Relaxed point defects in BaGeO3 (P212121)

Each is one defect in a periodic cell, named by the atoms that it adds and removes. Nearby atoms may have rearranged, and its site needn't be the most stable one. Unless it was free, the lattice is the bulk crystal's, which may come from another functional.

O in place of one Ge atom (Ba16Ge15O49, charge -1, atomic moments summing to 0.9 μB), loosely relaxed in r2SCAN:
80
Lattice="9.2501 -5.7348 0 -9.2501 -5.7348 0 0 0 -12.875" pbc="T T T"
O -1.31 -10.219 -12.22
O -5.926 -4.49 -12.246
O 3.308 -4.457 -12.22
O -1.296 -4.428 -12.198
Ge 1.524 -10.357 -11.974
O -8.014 -6.335 -11.861
Ge -3.09 -4.587 -11.9
Ge 1.516 -4.568 -11.885
Ge 6.14 -4.598 -11.909
O -3.378 -6.303 -11.803
O 5.843 -6.312 -11.816
O 1.224 -6.274 -11.671
Ba -5.649 -7.51 -11.093
Ba 3.614 -7.544 -11.054
Ba -1.015 -1.762 -11.102
Ba -1.037 -7.556 -11.038
O 1.187 -9.247 -10.683
O -3.426 -9.238 -10.596
O -3.427 -3.495 -10.59
O 1.196 -3.455 -10.592
O -5.786 -6.41 -8.744
O -1.296 -6.375 -8.722
O 3.571 -6.408 -8.719
O 8.079 -6.394 -8.719
Ba 1.035 -10.301 -8.287
Ba 1.033 -4.892 -8.34
Ba -3.585 -4.69 -8.214
Ba 5.6 -4.662 -8.204
O 1.209 -7.479 -7.596
O -1.238 -9.226 -7.537
O 3.423 -9.241 -7.546
Ge 2.965 -7.534 -7.496
O -1.078 -3.471 -7.501
O 3.25 -3.478 -7.487
Ge -6.085 -7.459 -7.378
Ge -1.558 -7.506 -7.413
Ge -1.45 -1.765 -7.406
O -3.435 -7.53 -7.27
O 5.999 -7.472 -7.125
O 1.382 -1.379 -7.062
O -5.494 -6.954 -5.753
O 3.575 -6.986 -5.843
O -0.967 -1.162 -5.761
O -1.544 -6.916 -5.713
Ge -3.57 -6.909 -5.529
Ge 5.363 -6.913 -5.525
O -3.556 -5.148 -5.355
Ge 0.813 -1.159 -5.375
O 5.71 -5.208 -5.343
O 0.965 -6.843 -4.983
Ba -5.823 -4.018 -4.751
Ba -1.294 -9.627 -4.721
O -8.15 -5.298 -4.745
Ba -1.301 -4.062 -4.695
Ba 3.466 -3.88 -4.645
O 1.161 -5.642 -4.352
O 1.099 -2.49 -4.279
O -3.544 -8.028 -4.158
O 1.118 -7.943 -4.179
O -3.535 -2.277 -4.213
O -5.684 -5.057 -2.291
O 3.552 -5.078 -2.264
O 8.065 -5.029 -2.294
O -1.169 -5.058 -2.246
Ba 1.28 -0.965 -1.977
Ba -3.359 -6.761 -1.851
Ba 5.903 -6.743 -1.881
Ba 1.288 -6.712 -1.712
O 3.535 -7.956 -1.152
O -1.058 -2.2 -1.18
O 3.5 -2.224 -1.204
O -1.078 -7.944 -1.122
Ge -0.815 -9.662 -1.007
Ge -5.387 -3.923 -1.013
Ge -0.801 -3.911 -0.999
Ge 3.832 -3.919 -1.002
O 0.993 -9.792 -0.744
O 0.994 -4.072 -0.678
O -3.598 -3.995 -0.666
O 5.625 -3.982 -0.662

O in place of one Ge atom (Ba16Ge15O49, charge -3, atomic moments summing to 0.8 μB), loosely relaxed in r2SCAN:
80
Lattice="9.2501 -5.7348 0 -9.2501 -5.7348 0 0 0 -12.875" pbc="T T T"
O -6.011 -4.48 -12.163
O -1.365 -4.481 -12.185
O 3.303 -4.532 -12.177
Ge 1.495 -4.62 -11.953
O -1.041 -10.443 -11.858
Ge 1.372 -10.368 -11.873
O 1.211 -6.33 -11.868
Ge 6.444 -4.671 -11.882
Ge -3.169 -4.616 -11.865
O 5.868 -6.339 -11.837
O -3.43 -6.332 -11.716
O -7.963 -6.359 -11.606
Ba -1.013 -7.64 -11.115
Ba 3.576 -7.526 -11.057
Ba -1.046 -1.768 -11.078
Ba -5.614 -7.635 -10.96
O 1.15 -3.511 -10.666
O -3.354 -9.283 -10.642
O 1.228 -9.168 -10.615
O -3.479 -3.507 -10.561
O -1.177 -6.326 -8.774
O -5.864 -6.28 -8.7
O 3.237 -6.441 -8.648
O 8.025 -6.421 -8.645
Ba 1.026 -10.511 -8.327
Ba 1.019 -4.705 -8.304
Ba -3.66 -4.732 -8.204
Ba 5.75 -4.581 -8.23
O 3.452 -3.409 -8.024
O -1.125 -9.183 -7.593
O -1.285 -3.519 -7.58
O 3.183 -9.195 -7.474
Ge -6.033 -7.512 -7.465
Ge 2.68 -7.51 -7.365
Ge -1.177 -7.423 -7.4
Ge -1.587 -1.82 -7.378
O -3.245 -7.498 -7.321
O 0.917 -7.313 -7.225
O 5.87 -7.445 -7.112
O 1.401 -1.821 -7.096
O -5.421 -7.113 -5.839
O 3.411 -7.012 -5.737
O -1.437 -6.837 -5.704
O -0.966 -1.357 -5.736
Ge -3.455 -6.92 -5.61
O 1.193 -4.738 -5.579
Ge 5.208 -6.908 -5.511
O -8.142 -5.198 -5.518
Ge 0.839 -1.184 -5.499
O -3.629 -5.162 -5.403
O 5.616 -5.21 -5.364
Ba -1.224 -9.653 -4.876
Ba -1.384 -4.099 -4.733
Ba -5.95 -4.044 -4.651
Ba 3.537 -3.759 -4.52
O 1.123 -5.198 -4.321
O -3.447 -7.975 -4.176
O -3.646 -2.266 -4.208
O 1.246 -2.147 -4.112
O 0.628 -8.789 -3.152
O 8.124 -5.107 -2.338
O -5.709 -5.159 -2.238
O -1.23 -5.054 -2.248
O 3.676 -5.056 -2.208
Ba 1.36 -6.61 -1.958
Ba -3.284 -6.834 -1.761
Ba 5.951 -6.733 -1.839
Ge -0.288 -9.417 -1.742
Ba 1.286 -1.102 -1.7
O 3.502 -8.005 -1.2
O 3.601 -2.291 -1.072
O -1.113 -2.234 -1.109
O -0.991 -8.001 -0.972
Ge -5.517 -3.986 -0.955
Ge -0.867 -3.948 -0.964
Ge 3.996 -3.979 -0.875
O 1.138 -9.954 -0.736
O 0.95 -4.032 -0.711
O -3.693 -4.064 -0.629
O 5.778 -4.04 -0.605

O in place of one Ge atom (Ba16Ge15O49, charge +1, atomic moments summing to 0.9 μB), loosely relaxed in r2SCAN:
80
Lattice="9.2501 -5.7348 0 -9.2501 -5.7348 0 0 0 -12.875" pbc="T T T"
O -5.93 -4.62 -12.287
O -1.327 -10.232 -12.186
O 3.315 -4.381 -12.213
O -1.295 -4.346 -12.194
Ge 1.535 -10.304 -11.932
Ge -3.087 -4.537 -11.899
Ge 1.52 -4.47 -11.905
Ge 6.119 -4.55 -11.888
O -3.343 -6.257 -11.8
O 5.788 -6.258 -11.816
O 1.214 -6.161 -11.638
O -8.038 -6.141 -11.257
Ba -1.026 -7.493 -11.08
Ba 3.57 -7.504 -11.086
Ba -5.626 -7.441 -11.148
Ba -1.083 -1.7 -11.143
O 1.257 -9.013 -10.797
O -3.426 -9.209 -10.553
O -3.457 -3.47 -10.577
O 1.203 -3.313 -10.647
O -5.649 -6.464 -8.698
O 3.28 -6.401 -8.651
O 7.948 -6.355 -8.706
O -1.201 -6.282 -8.702
Ba 1.088 -10.61 -8.645
Ba 1.025 -4.664 -8.46
Ba -3.553 -4.705 -8.228
Ba 5.575 -4.701 -8.244
O 3.2 -9.285 -7.59
O 0.961 -7.504 -7.582
O -0.887 -9.166 -7.492
Ge 2.796 -7.59 -7.461
O 3.3 -3.517 -7.502
O -1.131 -3.444 -7.499
Ge -6.111 -7.519 -7.4
Ge -1.03 -7.383 -7.362
Ge -1.559 -1.757 -7.412
O 5.885 -7.519 -7.147
O 1.376 -1.425 -7.113
O -2.939 -7.617 -7.02
O -5.472 -7.051 -5.78
O 3.442 -7.064 -5.836
O -1.014 -1.116 -5.8
O -0.977 -6.767 -5.652
Ge 5.249 -6.942 -5.551
Ge -3.663 -6.976 -5.492
O -3.464 -5.24 -5.395
O 5.613 -5.234 -5.432
Ge 0.766 -1.191 -5.428
O 0.991 -6.859 -4.946
Ba -5.817 -4.086 -4.754
Ba -1.337 -9.75 -4.697
O -8.137 -5.38 -4.7
Ba -1.335 -3.963 -4.617
Ba 3.434 -3.921 -4.592
O 1.065 -2.556 -4.377
O 1.162 -5.695 -4.316
O -3.634 -2.282 -4.23
O -3.439 -8.042 -4.13
O 1.071 -7.931 -4.146
O -5.642 -5.061 -2.333
O 7.98 -5.028 -2.292
O -1.16 -5.052 -2.225
O 3.581 -5.083 -2.229
Ba 1.293 -0.981 -2.092
Ba -3.3 -6.775 -1.781
Ba 5.847 -6.771 -1.827
Ba 1.275 -6.67 -1.644
O 3.488 -2.199 -1.26
O -1.05 -2.166 -1.233
O -0.996 -7.982 -1.074
O 3.456 -8 -1.086
Ge -0.83 -9.714 -0.983
Ge -5.394 -3.958 -1.017
Ge -0.797 -3.873 -1.003
Ge 3.845 -3.882 -1
O 0.959 -10.033 -0.746
O -3.605 -3.954 -0.664
O 1.002 -4.007 -0.705
O 5.633 -3.888 -0.631

Ba in place of one O atom (Ba17Ge16O47, charge +2), loosely relaxed in r2SCAN:
80
Lattice="9.2501 -5.7348 0 -9.2501 -5.7348 0 0 0 -12.875" pbc="T T T"
O -5.961 -4.533 -12.285
O -1.373 -4.426 -12.184
O 3.336 -4.404 -12.225
O -1.379 -10.301 -12.137
Ge 1.513 -10.389 -11.854
O -3.388 -6.318 -11.853
Ge -3.172 -4.595 -11.935
O 1.225 -6.202 -11.808
Ge 6.062 -4.644 -11.842
Ge 1.552 -4.486 -11.818
O 5.739 -6.346 -11.747
O -8.008 -6.329 -11.507
Ba -1.025 -7.521 -11.073
Ba 3.534 -7.578 -10.962
Ba -5.608 -7.512 -11.022
Ba -1.077 -1.801 -11.022
O 1.205 -9.151 -10.679
O -3.472 -9.217 -10.593
O -3.529 -3.508 -10.634
O 1.236 -3.428 -10.497
O -5.708 -6.361 -8.689
O -1.155 -6.399 -8.712
O 8.005 -6.363 -8.715
O 3.341 -6.383 -8.628
Ba 1.038 -10.488 -8.37
Ba -3.466 -4.748 -8.317
Ba 5.579 -4.692 -8.265
Ba 1.04 -4.72 -8.148
O -1.169 -9.3 -7.678
O 3.386 -9.25 -7.709
Ge -1.377 -7.583 -7.451
O -1.18 -3.42 -7.503
O 3.377 -3.439 -7.493
Ge 2.96 -7.579 -7.417
Ge -6.063 -7.45 -7.387
Ge -1.532 -1.724 -7.403
O -3.22 -7.591 -7.166
O 5.922 -7.416 -7.104
O 1.197 -7.463 -7.043
O 1.403 -1.481 -7.037
O -5.44 -6.889 -5.772
O -0.978 -1.056 -5.788
O 3.54 -7.23 -5.721
O -1.048 -7.121 -5.733
Ge -3.604 -6.982 -5.519
Ge 5.304 -6.934 -5.479
O -3.227 -5.279 -5.399
O 1.028 -5.141 -5.402
Ge 0.806 -1.011 -5.411
Ge 0.789 -6.907 -5.258
O 5.462 -5.207 -5.35
O -8.098 -5.049 -5.121
Ba -5.419 -4.196 -5.042
Ba -1.609 -9.827 -4.921
Ba -1.166 -3.846 -4.653
Ba 3.248 -3.846 -4.679
O -3.474 -8.058 -4.155
O -3.49 -2.284 -4.191
O 1.099 -2.145 -4.127
Ba 1.257 -9.331 -3.054
O -1.104 -10.707 -2.39
O -5.852 -5.03 -2.404
O 3.516 -4.988 -2.257
O -1.061 -4.994 -2.213
Ba -3.212 -6.782 -1.841
Ba 5.787 -6.793 -1.823
Ba 1.285 -6.303 -1.637
Ba 1.3 -1.242 -1.645
O 3.281 -8.082 -1.376
O -0.909 -8.041 -1.183
O -5.591 -7.897 -1.145
Ge -5.448 -3.987 -1.051
O -1.185 -2.144 -1.116
Ge 3.917 -3.869 -0.986
Ge -0.94 -9.775 -0.913
Ge -0.859 -3.837 -0.929
O 5.705 -4.067 -0.671
O -3.671 -4.009 -0.734
O 0.872 -10.084 -0.635
O 0.955 -3.838 -0.56

Ba in place of one O atom (Ba17Ge16O47, charge +4), loosely relaxed in r2SCAN:
80
Lattice="9.2501 -5.7348 0 -9.2501 -5.7348 0 0 0 -12.875" pbc="T T T"
O -5.981 -4.359 -12.362
O -1.239 -10.608 -12.325
O 3.361 -4.748 -12.172
O -1.397 -4.613 -12.091
Ge 1.509 -10.426 -12.034
Ge 1.561 -4.777 -11.881
Ge 6.235 -4.798 -11.897
Ge -3.223 -4.668 -11.876
O 5.829 -6.482 -11.763
O 1.209 -6.463 -11.709
O -7.904 -6.407 -11.742
O -3.517 -6.372 -11.715
Ba -1.096 -7.543 -11.06
Ba -1.05 -1.886 -11.13
Ba -5.621 -7.692 -10.995
Ba 3.586 -7.592 -10.988
O 1.094 -9.277 -10.805
O -3.299 -9.316 -10.696
O 1.239 -3.58 -10.657
O -3.501 -3.524 -10.6
O 7.987 -6.225 -8.931
O -5.563 -6.337 -8.748
O 3.391 -6.225 -8.671
O -1.296 -6.111 -8.594
Ba 0.957 -10.194 -8.414
Ba 1.058 -4.681 -8.35
Ba 5.502 -4.407 -8.275
Ba -3.668 -4.601 -8.239
O -1.248 -9.007 -7.616
O 3.343 -9.074 -7.541
Ge 3.082 -7.363 -7.393
Ge -6.054 -7.271 -7.377
Ge -1.576 -7.316 -7.373
Ge -1.558 -1.244 -7.433
O 3.221 -3.286 -7.327
O 1.428 -1.134 -7.285
O 5.967 -7.227 -7.159
O 1.302 -7.143 -7.065
O -3.367 -7.354 -6.962
O -0.701 -2.801 -6.888
O 8.466 -6.1 -5.991
Ge 0.456 -1.713 -5.948
O 3.658 -6.868 -5.734
O -1.002 -6.832 -5.701
O -5.695 -6.568 -5.732
Ge 5.441 -6.625 -5.512
O 5.575 -4.905 -5.502
Ge 0.779 -6.978 -5.352
Ge -3.923 -6.676 -5.368
O -3.395 -5.02 -5.306
Ba -1.742 -9.334 -4.67
O 1.137 -5.49 -4.541
Ba 3.284 -3.894 -4.52
Ba -5.311 -3.537 -4.54
O 1.054 -8.46 -4.434
O 0.971 -2.142 -4.364
O 6.033 -7.715 -4.3
Ba -1.227 -4.124 -4.315
O -3.737 -7.818 -4.075
Ba -8.073 -5.156 -3.676
O 8.107 -5.081 -2.498
O -5.793 -5.385 -2.368
O 3.578 -5.25 -2.254
O -1.161 -5.417 -2.112
O 3.58 -8.311 -1.911
Ba 1.305 -6.855 -1.884
Ba 5.942 -6.909 -1.751
Ba -3.364 -6.978 -1.592
Ba 1.304 -1.625 -1.317
Ge -5.421 -4.138 -1.179
O -1.128 -2.54 -1.235
Ge -0.824 -9.869 -1.045
O -1.043 -8.151 -1.049
O 3.592 -2.493 -1.003
O 0.987 -10.147 -0.9
Ge -0.871 -4.232 -0.885
Ge 3.935 -4.197 -0.924
O -3.655 -4.171 -0.714
O 5.732 -4.25 -0.687
O 0.957 -4.247 -0.638

Ba in place of one O atom (Ba17Ge16O47, charge +3, atomic moments summing to 0.7 μB), loosely relaxed in r2SCAN:
80
Lattice="9.2501 -5.7348 0 -9.2501 -5.7348 0 0 0 -12.875" pbc="T T T"
O -5.966 -4.612 -12.337
O -1.373 -4.318 -12.181
O 3.345 -4.294 -12.215
O -1.376 -10.214 -12.11
Ge -3.168 -4.54 -11.952
Ge 1.519 -10.326 -11.864
O -3.34 -6.269 -11.873
O 5.743 -6.262 -11.816
O 1.222 -6.074 -11.754
Ge 6.06 -4.555 -11.835
Ge 1.563 -4.363 -11.805
O -8.028 -6.149 -11.17
Ba 3.554 -7.518 -11.058
Ba -5.593 -7.406 -11.051
Ba -1.099 -1.712 -11.06
Ba -1.006 -7.469 -11.049
O 1.244 -8.984 -10.798
O -3.481 -9.165 -10.555
O -3.557 -3.477 -10.641
O 1.243 -3.306 -10.486
O 3.441 -6.408 -8.676
O 7.898 -6.418 -8.693
Ba 1.043 -10.597 -8.569
O -5.615 -6.429 -8.638
O -1.2 -6.425 -8.615
Ba -3.45 -4.756 -8.334
Ba 5.574 -4.717 -8.268
Ba 1.051 -4.685 -8.247
O 3.352 -9.326 -7.765
O -1.098 -9.377 -7.726
Ge 3.043 -7.636 -7.518
O -1.145 -3.468 -7.461
Ge -1.391 -7.694 -7.444
Ge -6.073 -7.503 -7.363
O 3.323 -3.497 -7.438
Ge -1.577 -1.788 -7.383
O 1.252 -7.408 -7.222
O 1.406 -1.428 -7.052
O -3.183 -7.788 -7.037
O 5.878 -7.576 -7.039
O 3.461 -7.321 -5.755
O -1.008 -1.098 -5.782
O -0.918 -7.306 -5.695
O -5.454 -6.978 -5.728
Ge -3.636 -7.07 -5.458
Ge 0.853 -6.901 -5.528
Ge 5.232 -7.027 -5.446
O -3.195 -5.382 -5.401
Ge 0.778 -1.047 -5.417
O 5.403 -5.305 -5.336
O 1.055 -5.193 -5.28
Ba -5.452 -4.309 -5.08
O -8.138 -5.117 -4.963
Ba -1.648 -9.946 -4.918
Ba -1.228 -3.842 -4.605
Ba 3.29 -3.847 -4.619
O 1.075 -2.254 -4.201
O -3.465 -8.123 -4.086
O -3.595 -2.366 -4.141
Ba 1.229 -9.217 -3.037
O -5.898 -4.955 -2.459
O -1.159 -10.672 -2.392
O -1.032 -4.975 -2.182
O 3.543 -4.969 -2.206
Ba -3.152 -6.788 -1.807
Ba 5.771 -6.754 -1.816
Ba 1.307 -1.222 -1.811
Ba 1.3 -6.232 -1.537
O 3.221 -8.069 -1.305
O -0.797 -8.039 -1.197
O -5.598 -7.833 -1.207
O -1.177 -2.091 -1.188
Ge -5.458 -3.977 -1.072
Ge 3.934 -3.792 -0.984
Ge -0.937 -9.77 -0.908
Ge -0.848 -3.773 -0.934
O -3.682 -3.968 -0.754
O 0.854 -10.214 -0.66
O 5.724 -3.931 -0.652
O 0.964 -3.739 -0.551

Ge in place of one O atom (Ba16Ge17O47, charge +2), loosely relaxed in r2SCAN:
80
Lattice="9.2501 -5.7348 0 -9.2501 -5.7348 0 0 0 -12.875" pbc="T T T"
O -1.303 -10.521 -12.379
O -1.475 -4.581 -12.299
O 3.301 -4.522 -12.253
O -5.953 -4.654 -12.207
Ge -3.28 -4.693 -12.017
Ge 6.153 -4.718 -11.983
O 1.184 -6.342 -11.876
Ge 1.503 -4.631 -11.918
Ge 1.525 -10.432 -11.757
O -3.473 -6.403 -11.78
O 5.787 -6.399 -11.773
O -8.059 -6.394 -11.643
Ba -1.068 -7.518 -11.084
Ba -5.653 -7.624 -10.979
Ba 3.526 -7.548 -11.042
Ba -1.109 -1.899 -11.021
O -3.555 -3.522 -10.764
O -3.336 -9.272 -10.738
O 1.199 -9.235 -10.551
O 1.164 -3.54 -10.62
O -1.18 -6.305 -8.755
O -5.781 -6.252 -8.716
O 3.39 -6.295 -8.703
O 8.12 -6.267 -8.749
Ba -3.493 -4.633 -8.355
Ba 5.599 -4.592 -8.307
Ba 1.03 -10.302 -8.228
Ba 1.038 -4.691 -8.184
O -1.23 -9.161 -7.601
O 3.473 -9.132 -7.616
O 3.334 -3.297 -7.556
Ge -1.441 -7.43 -7.452
O -1.126 -3.282 -7.492
Ge 3.036 -7.443 -7.441
Ge -6.1 -7.311 -7.377
Ge -1.433 -1.572 -7.394
O -3.276 -7.395 -7.178
O 1.263 -7.413 -7.096
O 6.016 -7.218 -7.137
O 1.398 -1.254 -6.929
O 3.629 -6.969 -5.782
O -1.026 -6.927 -5.775
O -0.93 -0.861 -5.759
O -5.509 -6.762 -5.749
Ge -3.691 -6.816 -5.521
Ge 5.407 -6.752 -5.507
O 1.081 -5.084 -5.472
O -3.326 -5.114 -5.408
Ge 0.843 -6.859 -5.295
O 5.591 -5.032 -5.344
Ge 0.81 -0.973 -5.265
Ba -1.523 -9.562 -4.856
Ba -5.464 -3.9 -4.95
O -8.045 -5.034 -4.715
Ba -1.15 -3.881 -4.685
Ba 3.261 -3.846 -4.695
O -3.49 -7.922 -4.193
O -3.447 -2.153 -4.242
O 1.084 -2.181 -4.07
Ge 1.26 -9.805 -3.078
O -0.426 -10.664 -2.464
O -6.321 -4.954 -2.372
O -1.106 -5.153 -2.323
O 3.454 -5.103 -2.318
Ba -3.279 -6.882 -1.801
Ba 5.743 -6.915 -1.785
Ba 1.259 -6.656 -1.811
Ba 1.24 -1.392 -1.525
O -1.237 -2.32 -1.197
O 3.615 -2.293 -1.158
O -1.086 -8.046 -1.131
O 3.448 -8.025 -1.11
Ge -5.644 -4.012 -0.99
Ge -0.889 -4.02 -1.025
Ge 3.862 -4.011 -1.028
Ge -0.672 -9.707 -0.949
O -3.845 -4.293 -0.866
O 5.664 -4.21 -0.792
O 0.915 -4.023 -0.663
O 1.073 -9.742 -0.499

Ge in place of one O atom (Ba16Ge17O47, charge +4), loosely relaxed in r2SCAN:
80
Lattice="9.2501 -5.7348 0 -9.2501 -5.7348 0 0 0 -12.875" pbc="T T T"
O -0.881 -10.278 -12.419
O 3.593 -4.598 -12.193
O -1.461 -4.409 -12.186
O -3.567 -6.2 -11.962
Ge 1.768 -4.638 -11.909
Ge -3.272 -4.493 -11.891
Ge 1.051 -10.265 -11.802
O 1.376 -6.325 -11.85
O -7.899 -6.231 -11.803
Ge 6.52 -4.722 -11.711
O 6.113 -6.356 -11.454
Ba -1.036 -7.241 -11.147
Ba -5.546 -7.569 -10.966
Ba 3.622 -7.591 -10.963
Ba -0.855 -1.981 -10.914
O -3.058 -9.139 -10.672
O 1.436 -3.554 -10.591
O 0.914 -9.193 -10.468
O -3.54 -3.536 -10.469
O -5.781 -6.359 -8.662
O -1.216 -6.273 -8.704
O 8.107 -6.348 -8.686
O 3.332 -6.436 -8.61
Ba 1.1 -4.741 -8.262
Ba 5.566 -4.743 -8.331
Ba 0.981 -10.37 -8.194
Ba -3.555 -4.626 -8.158
O -1.325 -9.141 -7.633
O 3.365 -9.28 -7.506
Ge -1.567 -7.426 -7.461
O -1.034 -3.413 -7.458
O 3.328 -3.392 -7.432
Ge -1.437 -1.721 -7.381
Ge 3.048 -7.582 -7.33
Ge -6.119 -7.392 -7.308
O 5.99 -7.482 -7.178
O -3.335 -7.273 -7.028
O 1.264 -7.468 -6.937
O 1.364 -1.336 -6.923
O -1.056 -6.909 -5.776
O 3.619 -7.147 -5.677
O -5.585 -6.813 -5.664
O -0.989 -1.026 -5.742
O 5.52 -5.207 -5.568
Ge 5.421 -6.941 -5.548
Ge 0.668 -7.048 -5.3
Ge -3.808 -6.939 -5.308
Ge 0.758 -1.109 -5.257
Ba -1.66 -9.726 -5.048
O -3.383 -5.357 -4.726
O -8.233 -5.163 -4.681
O 1.152 -5.554 -4.595
Ba -5.548 -3.998 -4.614
Ba -1.156 -3.996 -4.629
Ba 3.343 -4.007 -4.62
O -3.322 -2.285 -4.288
O 0.673 -8.345 -4.062
O -3.59 -8.207 -4.13
O 1.086 -2.354 -4.106
Ge 0.896 -9.921 -3.072
O -0.973 -10.522 -2.56
O 3.449 -8.217 -2.239
O 3.84 -5.183 -2.194
O -1.091 -4.966 -2.17
O -5.736 -5.377 -2.1
Ba -3.323 -6.511 -1.967
Ba 5.866 -7.076 -1.886
Ba 1.345 -6.579 -1.914
Ba 1.553 -1.398 -1.62
Ge -1.415 -9.56 -1.159
Ge -5.748 -3.887 -1.22
O -1.089 -7.885 -1.127
O -5.331 -8.095 -1.039
O -1.016 -2.156 -0.993
Ge 4.176 -4.051 -0.943
Ge -0.734 -3.872 -0.884
O 6.091 -4.3 -0.63
O 1.087 -3.991 -0.593
O -4.146 -3.626 -0.364
O 2.182 -9.369 -0.005

Ge in place of one O atom (Ba16Ge17O47, charge +6), loosely relaxed in r2SCAN:
80
Lattice="9.2501 -5.7348 0 -9.2501 -5.7348 0 0 0 -12.875" pbc="T T T"
O -6.102 -4.576 -12.399
O -1.178 -10.246 -12.266
O 3.49 -4.496 -12.344
O -1.432 -4.409 -12.267
Ge 1.353 -10.246 -12.08
Ge -3.236 -4.583 -12.051
O -3.44 -6.3 -11.957
O -8.164 -6.213 -11.871
Ge 6.256 -4.646 -11.861
Ge 1.698 -4.475 -11.939
O 5.918 -6.33 -11.717
O 1.263 -6.105 -11.539
Ba -5.556 -7.503 -11.082
Ba 3.579 -7.483 -11.059
Ba -1.083 -7.355 -11.139
Ba -1.064 -1.873 -11.046
O 1.124 -9.048 -10.863
O -3.593 -3.529 -10.723
O 1.381 -3.283 -10.716
O -3.321 -9.199 -10.645
Ba 1.015 -10.442 -8.68
O -5.722 -6.435 -8.656
O -1.247 -6.502 -8.569
O 3.377 -6.459 -8.576
O 8.035 -6.437 -8.606
Ba 1.059 -4.911 -8.598
Ba -3.539 -4.768 -8.366
Ba 5.616 -4.77 -8.319
O 3.301 -9.357 -7.611
O -0.934 -3.539 -7.457
O 3.135 -3.525 -7.515
O -1.053 -9.39 -7.447
Ge 3.048 -7.648 -7.365
Ge -6.129 -7.535 -7.396
Ge -1.479 -1.902 -7.401
Ge -1.459 -7.697 -7.339
O -3.251 -2.032 -7.058
O -3.265 -7.848 -6.975
O 1.349 -1.247 -7.007
O 1.286 -7.525 -6.872
O 3.617 -7.261 -5.682
O -5.655 -7.093 -5.698
O -0.995 -7.199 -5.597
O -1.004 -1.247 -5.61
Ge 5.417 -7.129 -5.468
O 5.614 -5.402 -5.501
Ge 0.667 -0.81 -5.499
Ge -3.852 -7.139 -5.427
O -3.42 -5.454 -5.348
Ge 0.759 -7.2 -5.204
Ba -5.563 -4.181 -4.963
Ba -1.735 -9.749 -4.801
Ba 3.394 -4.28 -4.784
Ba -1.296 -4.236 -4.732
O 1.143 -5.7 -4.462
O -7.992 -5.623 -4.175
O -3.456 -2.479 -4.164
O -3.662 -8.211 -4.071
O 1.048 -8.569 -3.925
Ge 1.07 -9.937 -2.775
O -0.669 -10.514 -2.498
O -6.439 -4.641 -2.422
O 3.747 -5.077 -2.348
O -1.11 -5.025 -2.286
Ba -3.303 -6.656 -1.919
Ba 5.851 -6.934 -1.803
Ba 1.286 -6.48 -1.795
Ba 1.39 -1.401 -1.454
O -5.488 -7.994 -1.174
O -1.173 -7.808 -1.199
O -1.059 -2.197 -1.195
O 3.444 -7.814 -1.079
Ge 4.118 -3.956 -1.088
Ge -1.098 -9.506 -1.005
Ge -0.812 -3.912 -1.001
Ge -5.591 -3.78 -1.017
O 0.877 -9.517 -0.91
O -3.822 -4.087 -0.891
O 5.972 -4.142 -0.773
O 1.012 -3.994 -0.688

Ge in place of one O atom (Ba16Ge17O47, charge -2), loosely relaxed in r2SCAN:
80
Lattice="9.2501 -5.7348 0 -9.2501 -5.7348 0 0 0 -12.875" pbc="T T T"
O -1.266 -10.192 -12.297
O -5.503 -4.471 -12.193
O 3.165 -4.548 -12.171
O -1.444 -4.545 -11.985
Ge 1.734 -10.387 -11.912
Ge 6.235 -4.578 -11.886
Ge 1.351 -4.605 -11.849
Ge -3.373 -4.545 -11.762
O -3.474 -6.286 -11.564
O 1.152 -6.31 -11.603
O 5.922 -6.263 -11.612
Ba -1.076 -7.512 -11.102
Ba 3.602 -7.467 -11.119
Ba -0.976 -1.769 -11.107
Ba -5.651 -7.606 -10.998
O -7.845 -6.13 -10.971
O 1.447 -9.088 -10.73
O -3.374 -9.191 -10.598
O 1.144 -3.46 -10.552
O -3.472 -3.384 -10.451
O 3.431 -6.366 -8.666
O 7.995 -6.387 -8.73
O -1.23 -6.347 -8.663
O -5.685 -6.372 -8.648
Ba 1.111 -10.508 -8.526
Ba 1.023 -4.738 -8.263
Ba 5.69 -4.741 -8.32
Ba -3.572 -4.724 -8.244
O -1.16 -9.234 -7.738
O 3.398 -3.506 -7.655
O 3.388 -9.238 -7.57
O -1.191 -3.497 -7.57
Ge -1.514 -7.558 -7.455
Ge -1.547 -1.802 -7.468
Ge -6.115 -7.533 -7.444
Ge 3.1 -7.534 -7.425
O 1.325 -1.653 -7.248
O -3.306 -7.565 -7.082
O 5.909 -7.485 -7.14
O 1.309 -7.391 -7.108
O -5.635 -7.069 -5.756
O -1.011 -7.035 -5.781
O 3.627 -6.99 -5.757
O -1.02 -1.216 -5.833
Ge 0.785 -1.139 -5.597
Ge -3.832 -6.902 -5.469
Ge 0.779 -6.876 -5.453
Ge 5.433 -6.865 -5.504
O -3.554 -5.184 -5.474
O 5.721 -5.146 -5.469
O -8.146 -5.19 -5.365
O 1.052 -5.165 -5.305
Ba 3.384 -4.016 -4.77
Ba -1.26 -9.698 -4.741
Ba -5.94 -3.965 -4.653
Ba -1.37 -3.986 -4.663
O 1.096 -2.396 -4.438
O -3.437 -2.174 -4.177
O -3.515 -7.96 -4.133
O 1.114 -7.958 -4.139
O -4.903 -4.794 -2.483
O 7.594 -4.709 -2.372
O 3.289 -4.833 -2.288
O -1.261 -5.002 -2.243
Ba 1.198 -1.864 -1.97
Ba 5.969 -6.692 -1.782
Ba -3.38 -6.8 -1.704
Ba 1.257 -6.703 -1.734
Ge 1.483 -10.314 -1.399
Ge -0.743 -9.582 -1.122
Ge -5.396 -3.808 -1.094
O -1.094 -7.843 -0.967
O 3.729 -7.767 -1.031
O -1.164 -2.229 -1.006
Ge 3.767 -3.933 -0.878
O 3.496 -2.202 -0.903
Ge -1.237 -3.988 -0.813
O 0.712 -4.122 -0.575
O 5.527 -4.096 -0.607
O -3.377 -3.862 -0.573
